Relaxed crystal structures

Mn2Co (Imma), relaxed in r2SCAN:
{"group": "Imma", "cell": {"a": 3.036, "b": 4.058, "c": 24.491}, "sites": [["Mn", "4e", 0, 0.25, 0.0379], ["Mn", "4e", 0, 0.25, 0.2063], ["Mn", "4e", 0, 0.25, 0.3765], ["Mn", "4e", 0, 0.25, 0.8753], ["Co", "4e", 0, 0.25, 0.5431], ["Co", "4e", 0, 0.25, 0.7103]]}
